Relaxed structures: CdS0.1875Se0.8125/InAs0.5625P0.1875Sb0.25 on GaSb(110)

Each layer is strained to the substrate's lattice, and an alloy is one quasirandom cell.

Bulk InAs0.5625P0.1875Sb0.25, strained in its (110) plane (9 As, 16 In, 3 P and 4 Sb atoms), relaxed in r2SCAN+rVV10:
32
Lattice="8.6394 0 0 0 12.218 0 0 0 8.7608" pbc="T T T"
In 4.299 0.037 1.121
As 2.164 4.549 1.139
As 6.476 4.557 1.148
As 2.171 10.69 1.148
In 4.299 6.046 1.202
In 0.024 6.064 1.227
As 6.463 10.706 1.185
In 0.011 12.18 1.202
In 6.519 9.006 3.219
As 4.289 1.547 3.285
As 0.031 1.555 3.281
In 6.475 3.006 3.296
In 2.165 3.078 3.313
P 0.039 7.597 3.284
As 4.29 7.611 3.285
In 2.133 9.14 3.318
In 0.044 6.042 5.342
P 2.166 4.567 5.415
As 6.476 4.564 5.421
In 4.279 6.025 5.366
P 2.178 10.697 5.405
Sb 6.469 10.696 5.423
In 0.136 12.211 5.368
In 4.192 0.066 5.455
In 2.229 3.206 7.621
In 2.157 9.374 7.611
Sb 0.022 1.538 7.668
As 4.281 1.549 7.667
In 6.394 3.137 7.655
Sb 0.038 7.597 7.665
Sb 4.283 7.602 7.664
In 6.483 9.251 7.773

A superlattice of the two layers (18 As, 32 Cd, 32 In, 6 P, 6 S, 8 Sb and 26 Se atoms), relaxed in r2SCAN:
128
Lattice="8.6394 0 0 0 12.218 0 0 0 34.562" pbc="T T T"
Cd 4.311 0.072 0.935
S 2.154 4.441 1.089
Se 6.482 4.48 1.058
Cd 4.235 5.943 1.142
Se 2.174 10.669 1.053
Cd 0.007 0.007 1.182
Cd 0.083 5.987 1.157
Se 6.462 10.679 1.166
Se 4.313 1.447 3.203
Cd 2.105 2.907 3.155
Cd 6.537 2.881 3.189
S 0.011 7.524 3.218
Cd 2.108 8.995 3.153
Cd 6.537 8.975 3.222
S 0.009 1.451 3.284
Se 4.314 7.531 3.254
Se 2.137 4.48 5.304
Se 6.506 4.492 5.3
Cd 0.008 6.059 5.31
Se 2.139 10.587 5.283
Se 6.502 10.593 5.331
Cd 4.315 12.099 5.335
Cd 0.007 12.163 5.341
Cd 4.316 5.977 5.381
Se 0.014 1.458 7.511
Se 4.305 1.452 7.481
Cd 2.155 3.021 7.521
Cd 6.484 2.971 7.469
Se 0.011 7.526 7.509
Se 4.309 7.528 7.521
Cd 2.155 9.079 7.46
Cd 6.485 9.053 7.488
S 2.138 4.488 9.619
Se 6.498 4.498 9.631
Cd 4.256 5.928 9.64
Se 2.141 10.597 9.63
Se 6.5 10.6 9.631
Cd 4.32 12.104 9.627
Cd 0.061 5.995 9.678
Cd 0.001 12.161 9.68
S 0.017 1.46 11.734
Cd 2.103 2.95 11.664
Cd 6.54 2.895 11.739
S 0.015 7.512 11.745
Se 4.311 7.525 11.747
Cd 2.102 8.999 11.747
Cd 6.543 8.967 11.716
Se 4.306 1.461 11.754
Se 2.135 4.462 13.841
Cd 0.003 6.036 13.834
Se 6.505 10.599 13.805
Cd 0.007 12.162 13.789
Se 6.505 4.468 13.87
Cd 4.318 5.954 13.87
Se 2.139 10.59 13.864
Cd 4.318 12.094 13.877
Se 8.632 1.444 15.991
Se 4.328 7.58 15.982
Se 8.634 7.579 16.014
Cd 6.485 9.18 16.046
Se 4.329 1.441 16.05
Cd 2.151 3.02 16.083
Cd 6.491 3.051 16.121
Cd 2.158 9.154 16.105
As 2.151 4.643 18.129
As 6.496 4.654 18.183
In 4.311 6.104 18.193
As 2.153 10.712 18.199
As 6.488 10.713 18.15
In 0.004 12.206 18.22
In 0.018 6.148 18.265
In 4.317 12.189 18.285
As 0.035 1.669 20.237
In 6.526 9.111 20.241
As 4.286 1.661 20.305
In 6.477 3.127 20.328
In 2.166 3.218 20.326
P 0.044 7.704 20.3
As 4.287 7.715 20.253
In 2.128 9.254 20.387
In 0.131 0.107 22.338
In 0.041 6.137 22.348
In 4.281 6.133 22.347
P 2.169 4.671 22.446
Sb 6.468 10.799 22.447
In 4.197 0.183 22.478
As 6.473 4.665 22.458
P 2.178 10.817 22.45
In 2.223 3.309 24.648
In 2.153 9.477 24.635
Sb 0.019 1.637 24.658
As 4.28 1.661 24.686
In 6.396 3.239 24.684
Sb 0.035 7.701 24.667
Sb 4.283 7.708 24.654
In 6.484 9.357 24.803
In 4.298 0.141 26.884
As 2.161 4.654 26.926
As 6.477 4.67 26.919
As 2.169 10.8 26.919
In 0.012 0.073 26.967
In 0.024 6.175 26.995
In 4.296 6.153 26.959
As 6.464 10.816 26.971
As 4.292 1.653 29.039
P 0.034 7.716 29.046
As 4.292 7.722 29.044
In 6.516 9.13 29.019
As 0.025 1.653 29.059
In 6.475 3.118 29.058
In 2.163 3.179 29.101
In 2.132 9.247 29.076
In 0.043 6.18 31.11
In 4.276 6.164 31.147
In 0.129 0.108 31.164
In 4.191 0.183 31.208
P 2.162 4.7 31.184
As 6.476 4.7 31.162
P 2.175 10.813 31.151
Sb 6.463 10.793 31.253
In 6.403 3.145 33.286
In 2.205 3.28 33.336
In 2.154 9.388 33.269
As 4.258 1.657 33.4
Sb 0.033 1.597 33.501
Sb 0.064 7.612 33.497
Sb 4.253 7.616 33.517
In 6.482 9.211 33.522
